Relaxed structures: amorphous Ge8In7Se67Te18

A learned potential made each cell by melting and quenching, and DFT then relaxed it at 0 K.

A cell of the glass, with its volume free (Ge8In6Se66Te18), relaxed in r2SCAN+rVV10:
98
Lattice="14.5499 0 0 0 14.5499 0 0 0 14.5499" pbc="T T T"
Se 2.863 4.391 0.077
Se 4.351 7.422 0.117
In 10.116 13.682 0.192
Te 3.202 9.788 0.542
Se 14.031 10.218 0.54
Se 8.547 7.697 0.631
Ge 6.6 13.846 0.637
Te 6.266 9.013 0.697
Se 7.998 12.017 0.931
Te 13.728 0.972 1.046
Te 11.522 10.25 1.108
Te 2.735 12.8 1.39
Se 0.324 6.763 1.55
Te 4.442 2.036 1.658
Se 11.48 12.55 2.122
Se 13.392 4.976 2.16
Se 6.33 5.227 2.507
Se 6.406 0.619 2.617
Te 0.194 11.11 2.847
Te 9.813 1.391 2.863
Se 4.602 12.031 2.963
Se 6.631 9.043 3.273
Se 4.606 3.796 3.426
Se 10.434 7.96 3.612
Se 12.006 2.35 3.771
Se 1.583 9.126 3.762
Ge 6.186 6.864 4.202
Te 13.956 0.626 4.298
Se 13.541 5.455 4.436
Se 9.554 5.939 4.449
In 3.124 10.914 4.789
Se 8.897 0.545 5.089
Se 3.969 7.089 5.133
Te 1.123 4.226 5.199
Se 11.851 8.74 5.305
Se 1.374 12.859 5.257
Se 8.338 10.762 5.72
Se 12.24 11.972 5.727
Se 3.479 0.645 5.761
Se 7.84 6.589 5.911
Te 5.554 13.4 5.985
Se 8.275 2.566 6.116
Se 0.058 2.19 6.309
Ge 10.527 10.423 6.417
Se 0.377 7.933 6.542
Te 4.481 2.786 6.794
Te 11.993 14.293 6.776
Se 4.57 11.172 6.903
Se 10.18 3.159 7.335
Te 4.019 6.402 7.605
Se 13.341 6.545 7.707
In 1.18 12.778 7.81
Se 6.455 14.358 8.116
Se 5.939 8.287 8.292
Te 2.01 8.691 8.319
Te 7.846 10.845 8.448
Te 0.359 4.626 8.461
Se 10.046 13.862 8.455
Se 13.819 14.481 8.53
Se 14.448 10.524 8.59
Se 10.317 10.13 8.761
In 4.041 0.951 8.886
Ge 10.007 1.609 9.133
Se 7.261 4.856 9.496
Se 1.56 2.07 9.649
Se 2.883 13.252 9.719
Se 6.89 7.108 10.129
Se 7.972 1.511 10.295
Se 10.929 6.455 10.267
Se 11.76 2.544 10.355
Se 5.26 12.004 10.386
Se 14.235 11.467 10.782
Se 3.551 5.239 10.983
Te 4.134 9.796 11.016
Se 14.421 4.525 11.063
Ge 5.69 4.214 11.192
Se 7.563 11.394 11.284
Se 4.941 1.902 11.405
Ge 2.744 2.994 11.421
Ge 12.926 6.266 11.544
In 8.498 13.826 11.577
Se 14.397 8.093 11.759
Se 12.854 9.901 11.792
In 12.351 0.621 11.941
Se 0.367 0.135 12.075
Se 10.914 12.965 12.229
Ge 9.988 6.031 12.434
Se 2.389 10.427 12.721
Se 8.967 8.125 12.904
Se 8.764 4.111 13.126
Se 6.572 4.878 13.309
Se 1.76 2.603 13.565
Se 11.986 5.748 13.672
Se 7.938 0.706 13.792
Se 1.278 6.142 14.101
Se 14.449 13.552 14.125
Se 4.482 13.783 14.123
Se 11.564 1.571 14.359

A cell of the glass, with its volume free (Ge8In8Se68Te18), relaxed in r2SCAN+rVV10:
102
Lattice="14.7638 0 0 0 14.7638 0 0 0 14.7638" pbc="T T T"
Se 7.412 4.631 0.173
Te 11.258 12.487 0.231
Se 14.384 0.181 0.363
Se 8.873 8.186 0.435
Te 14.061 5.415 0.45
Se 12.783 3.193 0.615
Se 5.624 6.085 0.813
Te 8.043 0.911 0.989
Se 4.946 11.444 1.046
Ge 6.603 8.234 1.152
Te 3.189 3.675 1.534
Se 0.281 8.419 1.751
Se 10.41 0.61 1.857
Se 3.106 1.209 2.05
Se 2.824 11.407 2.054
Se 6.959 13.764 2.191
Te 10.473 11.132 2.427
Se 11.625 7.346 2.73
Se 2.389 7.93 2.668
Se 9.937 3.77 2.824
Se 1.055 1.14 3.274
Se 0.017 5.114 3.401
Ge 13.871 7.319 3.528
Se 6.261 8.503 3.49
Te 4.774 4.596 3.654
In 12.443 4.016 3.792
Se 8.661 5.553 3.788
Se 2.772 9.913 3.867
Se 6.399 10.849 4.04
Se 7.435 2.044 4.448
Te 6.026 0.013 4.477
In 10.077 1.349 4.482
Se 12.793 1.531 4.542
Te 11.79 12.295 4.527
Ge 10.48 6.784 4.737
Se 1.507 12.841 4.966
Se 1.688 0.433 5.398
Se 3.07 3.821 5.418
Se 14.16 8.462 5.53
Se 9.787 13.562 5.556
Se 9.742 8.723 5.849
Se 11.85 5.365 6.002
Se 7.069 11.027 6.247
Se 14.671 11.948 6.372
Te 6.945 4.586 6.543
Se 0.204 3.832 6.788
Se 4.052 2.274 6.879
Se 10.17 2.916 6.993
In 0.267 6.534 7.02
In 12.756 2.376 7.126
Se 6.437 7.018 7.063
Se 2.882 6.486 7.196
Te 4.635 11.011 7.479
Se 4.196 13.509 7.609
Te 6.572 14.715 7.606
Ge 8.604 7.708 7.736
Se 1.309 10.545 7.724
Se 13.008 14.627 8.013
Se 11.545 10.428 8.23
In 10.371 13.821 8.179
Se 5.445 3.535 8.356
Se 9.173 1.384 8.511
Se 3.318 8.253 8.727
Se 9.93 6.181 8.85
Se 7.756 12.876 8.844
Se 8.024 9.562 9.156
In 0.819 3.343 9.293
In 11.686 8.08 9.385
Se 1.929 0.989 9.521
Se 14.054 6.94 9.46
Se 13.016 3.081 9.991
Se 0.751 11.051 9.967
Ge 13.047 0.715 10.255
Se 2.322 5.164 10.328
Te 11.484 12.007 10.27
In 1.294 8.461 10.419
Te 4.869 10.59 10.418
Se 0.446 0.068 11.09
Te 7.654 2.521 11.315
Ge 8.639 8.809 11.33
Se 8.992 12.359 11.316
Te 3.504 12.624 11.44
Se 7.076 7.127 11.922
Se 10.923 8.539 11.869
Se 11.619 14.718 11.867
Se 5.35 2.916 12.236
Ge 1.397 5.075 12.483
Se 13.841 5.522 12.609
Te 5.834 13.755 12.633
Se 10.424 5.4 12.797
Se 8.264 10.724 12.777
Se 1.463 8.595 13.013
Se 14.435 11.887 13.004
Te 14.115 2.01 13.318
Te 9.623 3.001 13.253
Se 1.769 2.89 13.467
Se 2.737 6.706 13.606
Se 4.947 1.052 13.722
Ge 8.461 6.352 13.7
Se 13.013 10.65 14.341
Se 1.044 13.26 14.382
Se 5.154 9.507 14.494

A cell of the glass, with its volume free (Ge8In6Se66Te18), relaxed in r2SCAN+rVV10:
98
Lattice="14.5101 0 0 0 14.5101 0 0 0 14.5101" pbc="T T T"
Te 7.16 3.459 0.001
Te 6.549 10.252 0.025
Se 2.674 8.925 0.081
Se 13.368 1.662 0.711
In 12.474 5.39 0.904
Se 8.818 7.418 0.99
Se 13.554 12.237 0.957
Se 4.462 0.042 1.163
Se 0.487 6.068 1.413
Se 9.945 11.104 1.704
Se 0.853 1.78 1.88
Se 6.159 13.26 2.203
Se 5.297 6.856 2.289
Se 9.845 0.746 2.413
Se 7.158 8.345 2.408
Se 7.275 3.94 2.497
Te 4.857 11.062 2.557
Ge 11.853 12.147 2.646
Te 2.738 8.625 2.887
Se 3.717 4.266 2.951
Se 11.59 4.453 3.108
Se 0.749 10.326 3.296
Se 6.505 1.903 3.426
In 1.225 4.786 3.529
Te 1.443 12.879 3.466
Se 11.726 14.383 3.494
Te 10.694 6.694 3.938
Se 0.138 2.455 4.057
Ge 8.625 1.384 4.358
Se 12.429 10.877 4.554
Te 2.611 1.069 5.054
Se 12.778 7.706 5.068
Te 3.502 11.858 5.079
Se 4.324 4.344 5.255
Se 9.175 9.217 5.324
Se 9.372 3.409 5.36
Se 10.246 11.319 5.396
Se 4.661 14.002 5.731
Se 5.159 6.447 5.795
Te 3.075 7.975 5.982
Se 8.552 14.216 6.019
Se 1.356 5.607 6.062
Se 12.065 1.597 6.497
Se 13.449 14.141 6.452
Te 13.47 6.037 6.853
Te 5.601 9.812 7.022
Se 0.415 10.577 7.034
Se 5.883 2.313 7.281
Ge 8.019 3.32 7.321
Te 1.12 0.497 7.391
Ge 10.159 0.634 7.536
Se 7.753 5.634 7.786
In 9.764 8.685 7.817
Se 12.941 11.025 8.195
Se 2.118 11.676 8.316
Se 9.998 6.106 8.359
Se 7.462 9.64 8.878
Se 10.796 13.324 8.887
Se 9.263 2.248 9.034
Se 11.976 9.108 9.176
Te 3.757 9.964 9.205
Se 6.667 13.392 9.274
Ge 5.86 1.154 9.382
Se 3.545 0.831 9.582
Se 3.309 4.906 9.553
Se 12.347 3.882 9.687
Se 0.088 3.48 9.849
Te 5.373 6.249 10.072
Ge 8.836 13.169 10.252
Se 0.31 1.407 11.026
Se 8.736 10.894 11.107
Se 6.433 2.528 11.208
In 3.831 3.033 11.273
Se 1.077 9.829 11.324
Se 11.909 5.469 11.523
Se 4.462 7.973 11.699
Se 9.336 0.171 12.023
Se 9.698 4.869 12.019
Se 0.596 6.433 11.999
Te 0.529 12.147 12.148
Te 4.229 13.124 12.099
Se 10.812 10.647 12.193
Se 5.362 10.829 12.244
Se 1.805 1.994 12.725
Ge 0.696 8.413 13.249
Te 7.334 7.686 13.371
Se 5.367 0.579 13.602
Se 13.129 3.484 13.648
In 1.22 4.591 13.756
Se 2.349 12.734 13.838
Se 8.354 13.43 13.755
Se 3.865 4.376 13.929
Se 11.661 7.355 13.887
Te 9.858 3.153 14.009
Ge 10.268 12.055 14.066
Se 12.117 13.578 14.13
In 4.54 6.904 14.177
Se 13.182 9.054 14.451

A cell of the glass, with its volume free (Ge8In8Se68Te18), relaxed in r2SCAN+rVV10:
102
Lattice="14.6413 0 0 0 14.6413 0 0 0 14.6413" pbc="T T T"
Te 9.392 7.382 0.307
Se 4.272 1.16 0.489
Te 0.021 5.3 0.539
Se 3.867 4.78 0.582
Se 14.278 10.445 1.007
Se 6.512 12.532 1.004
Se 5.374 9.552 1.168
Se 11.624 8.191 1.273
Se 8.696 1.561 1.363
Te 3.889 7.379 1.359
Te 10.378 12.026 1.388
Te 10.71 4.357 1.533
Se 12.763 1.071 2.177
Se 0.491 14.033 2.33
Se 12.395 6.125 2.378
In 5.702 14.558 2.473
Se 0.347 7.749 2.75
Te 10.188 14.585 2.653
Se 1.264 3.427 2.812
Se 5.923 6.557 2.764
Ge 14.008 11.983 2.837
Te 2.556 12.312 2.864
Se 8.831 4.999 3.193
Se 11.76 11.861 3.622
Se 6.788 1.975 3.913
Se 7.775 13.237 4.098
Se 2.62 2.096 4.209
Te 13.861 4.046 4.251
Se 8.824 7.993 4.337
In 5.775 4.498 4.371
Se 3.988 13.781 4.41
Se 8.508 10.359 4.489
Se 0.912 11.231 4.529
Te 0.824 6.401 4.739
Se 12.56 8.894 5.154
Se 4.497 10.408 5.164
Se 10.132 2.082 5.355
Ge 9.367 4.36 5.422
Te 3.763 8.017 5.456
Se 3.699 3.575 5.688
Ge 10.579 7.747 5.927
Ge 6.748 10.3 6.116
Te 5.816 1.138 6.158
Se 11.281 5.487 6.294
Se 13.078 12.998 6.313
Se 7.828 14.061 6.293
Se 7.339 4.895 6.461
Se 14.081 7.798 6.507
Se 11.869 2.05 6.955
Se 6.826 8.201 7.224
Se 10.902 12.875 7.187
Se 1.391 0.287 7.383
Se 2.648 8.228 7.782
Se 1.54 4.396 7.878
Se 10.051 8.861 7.983
Se 6.957 11.809 8.015
Ge 14.354 13.573 8.263
Ge 11.117 0.276 8.379
Se 9.323 3.179 8.936
Se 14.039 4.773 8.932
Te 3.196 6.008 8.896
Se 0.592 11.48 8.996
Se 11.838 7.887 9.243
Te 6.168 9.556 9.334
Se 9.05 0.767 9.405
Te 4.923 2.01 9.381
In 2.807 0.238 9.542
Se 11.008 5.757 9.748
Se 12.96 0.058 9.859
Te 3.1 11.843 10.009
Se 7.613 4.039 10.249
Se 11.181 11.102 10.387
Te 8.251 8.096 10.664
Se 14.613 5.266 11.111
Te 0.06 7.835 11.115
Te 9.156 12.422 11.05
Se 3.892 3.361 11.298
Se 5.482 11.752 11.668
Se 14.366 11.53 11.825
Se 1.67 0.44 11.904
Se 6.725 0.557 12.138
Se 10.244 6.252 12.118
Se 5.005 6.739 12.126
Ge 1.759 12.757 12.089
Ge 8.886 4.229 12.268
Se 10.504 2.546 12.375
In 11.511 9.858 12.648
Se 6.839 8.13 12.818
Se 3.14 7.934 12.927
Se 13.23 8.018 13.217
Se 10.278 13.274 13.229
In 5.495 2.674 13.273
In 8.925 0.834 13.489
In 4.46 10.171 13.46
Se 2.134 4.578 13.717
In 5.18 13.664 13.726
Se 13.01 3.682 14.008
Se 13.266 11.838 13.986
Se 7.395 4.308 14.101
Se 9.27 9.82 14.069
Se 2.777 12.204 14.142
Se 13.486 1.454 14.63

A cell of the glass, with its volume free (Ge8In6Se66Te18), relaxed in r2SCAN+rVV10:
98
Lattice="14.5831 0 0 0 14.5831 0 0 0 14.5831" pbc="T T T"
Se 13.083 9.052 0.02
Se 4.215 6.548 0.07
Ge 11.228 7.683 0.493
Se 3.348 12.768 0.457
Se 1.91 14.545 0.871
Se 1.66 9.062 1.114
Se 8.739 0.381 1.218
Se 14.102 5.728 1.222
Se 13.105 13.23 1.181
Te 4.174 8.897 1.347
Se 2.856 5.161 1.366
Se 11.786 5.522 1.405
In 11.772 10.901 1.385
Se 9.565 8.885 1.683
Se 5.026 1.993 2.024
Se 9.429 2.391 2.164
Se 6.437 5.576 2.487
Te 11.96 2.113 2.551
Ge 2.956 1.032 2.737
Ge 4.544 4.193 2.766
Se 1.242 2.684 2.981
Te 7.336 13.631 3.039
Se 0.995 10.34 3.146
Se 9.708 5.053 3.807
In 9.989 7.638 4.007
Se 11.949 10.811 4.005
Te 3.371 10.635 4.082
Se 3.946 8.155 4.355
Se 12.406 8.529 4.447
Se 7.501 4.932 4.539
Se 14.064 13.957 4.511
Se 3.449 14.165 4.51
Se 6.994 0.876 4.7
Se 0.322 5.69 4.827
Se 12.347 2.697 4.961
Se 10.424 13.868 4.983
Ge 1.684 3.768 5.059
Se 4.038 4.243 5.097
Se 7.865 8.086 5.433
Se 6.17 11.599 5.505
Ge 12.328 0.44 5.77
In 1.994 7.347 5.945
Te 14.42 11.503 5.87
In 1.485 0.183 6.123
Ge 8.774 0.486 6.214
Te 8.349 10.468 6.161
Se 12.125 5.819 6.67
Se 1.075 2.583 6.983
Se 9.194 2.56 7.198
Te 4.158 11.589 7.229
Se 0.637 9.198 7.258
Se 4.933 1.13 7.439
Te 5.546 6.71 7.395
In 12.803 8.19 7.508
Se 10.015 6.192 7.643
Se 11.434 10.47 7.658
Se 1.231 12.722 7.764
Se 12.765 0.151 8.04
Se 8.37 13.501 7.994
Se 3.105 6.318 8.075
Se 4.701 3.029 8.797
Ge 6.299 14.309 8.861
In 10.758 1.525 8.986
Te 5.98 8.879 8.992
Se 9.824 10.09 9.348
Se 5.131 12.324 9.48
Se 12.259 3.595 9.753
Te 0.321 5.976 9.822
Te 10.551 5.344 10.047
Te 13.283 11.608 9.969
Se 12.655 7.279 10.283
Se 7.898 7.79 10.286
Se 0.872 1.653 10.441
Se 2.213 9.41 10.386
Se 2.698 0.208 10.676
Ge 4.501 1.822 10.826
Se 6.597 0.714 10.983
Se 9.935 0.164 11.057
Te 11.455 9.979 11.355
Te 1.767 7.227 11.758
Se 6.861 6.377 11.928
Se 14.424 12.359 12.119
Te 2.195 11.066 12.243
Se 14.264 1.554 12.467
Se 4.576 3.48 12.565
Se 8.404 3.625 12.583
Te 10.145 1.814 12.992
Se 10.087 7.282 12.987
Se 4.803 13.598 13.305
Se 4.862 9.815 13.478
Se 0.014 5.096 13.596
Te 7.277 10.529 13.572
Te 11.949 13.546 13.578
Se 6.456 2.849 13.793
Se 7.849 7.315 13.829
Se 0.902 2.904 13.906
Se 6.929 13.115 14.036
Se 10.079 11.887 14.094

A cell of the glass, with its volume free (Ge8In8Se68Te18), relaxed in r2SCAN+rVV10:
102
Lattice="14.5979 0 0 0 14.5979 0 0 0 14.5979" pbc="T T T"
Ge 2.777 0.163 0.019
Se 10.576 6.135 0.004
Te 8.543 7.799 0.08
Se 7.998 13.217 0.108
Se 3.818 12.618 0.229
Te 13.943 12.564 0.282
Se 4.18 1.976 0.533
Se 6.902 4.282 0.638
Se 11.811 14.258 0.941
Se 14 7.799 1.135
Se 3.864 7.572 1.407
Te 10.388 9.95 1.573
In 14.43 2.285 1.696
In 1.634 6.249 1.709
Se 1.187 14.575 1.742
Ge 10.392 5.216 2.17
Te 8.226 11.569 2.15
Se 9.7 2.964 2.31
Se 1.584 10.817 2.609
Se 6.11 0.12 2.924
Se 12.702 5.438 2.852
Se 12.291 11.406 2.874
In 3.537 2.414 3.032
Se 1.382 3.926 3.063
Ge 2.993 8.974 3.09
Se 12.659 1.443 3.424
Se 8.743 6.423 3.376
In 14.281 9.243 3.49
Se 5.497 4.241 3.581
Se 4.387 13.631 4.076
In 8.064 3.716 4.16
Se 1.631 7.455 4.332
Se 4.789 9.951 4.32
Se 9.48 14.281 4.399
Se 8.718 9.986 4.725
Se 7.46 0.852 4.768
Te 5.73 7.649 4.925
Se 14.549 13.756 4.862
Se 3.387 0.907 5.133
In 11.268 10.561 5.16
Se 13.611 2.504 5.298
Te 12.701 4.968 5.328
Se 12.641 8.406 5.386
Se 4.955 4.828 5.87
Te 9.617 6.746 6.081
Se 0.217 10.691 6.421
Te 1.794 12.782 6.364
Se 7.523 10.947 6.544
Se 8.774 4.398 6.61
Te 10.85 1.559 6.651
In 9.044 13.012 6.736
In 12.995 14.158 6.868
Se 1.829 2.946 7.24
Se 5.807 3.014 7.169
Se 4.629 8.272 7.197
Se 11.445 12.063 7.291
Se 1.749 5.266 7.626
Te 5.268 13.493 7.906
Se 8.839 0.63 8.041
Te 0.951 9.138 8.296
Ge 3.85 2.514 8.464
Se 10.897 9.272 8.536
Te 3.784 11.106 8.503
Se 4.957 6.548 8.691
Se 11.666 2.882 8.755
Se 10.379 6.988 8.757
Se 14.263 0.204 9.049
Se 7.346 6.842 9.029
Se 4.258 0.469 9.626
Se 9.153 10.529 9.651
Te 7.714 3.479 9.987
Ge 1.857 5.022 10.008
Te 12.946 5.499 10.048
Se 12.344 1.094 10.1
Se 0.194 10.649 10.185
Se 3.851 3.787 10.476
Se 0.057 3.782 10.848
Te 2.406 11.883 10.796
Se 10.252 12.208 10.842
Se 2.041 7.25 10.867
Se 7.954 1.191 11.084
Ge 7.651 6.709 11.42
Se 5.839 12.329 11.466
Se 8.898 4.758 11.887
Te 5.23 9.777 11.871
Se 12.855 7.071 12.085
Se 5.445 6.845 12.317
Se 8.951 8.533 12.281
Te 14.54 13.553 12.358
Se 1.693 0.836 12.607
Ge 0.546 7.008 12.734
Se 6.41 1.307 12.872
Se 10.493 11.573 13.102
Se 12.718 10.79 13.261
Te 4.903 4.729 13.836
Ge 5.999 12.336 13.838
Se 11.63 1.185 13.875
Se 1.216 5.076 13.918
Se 13.223 2.996 14.114
Se 0.792 8.945 14.134
Se 6.013 9.972 14.327
Se 7.819 2.076 14.571
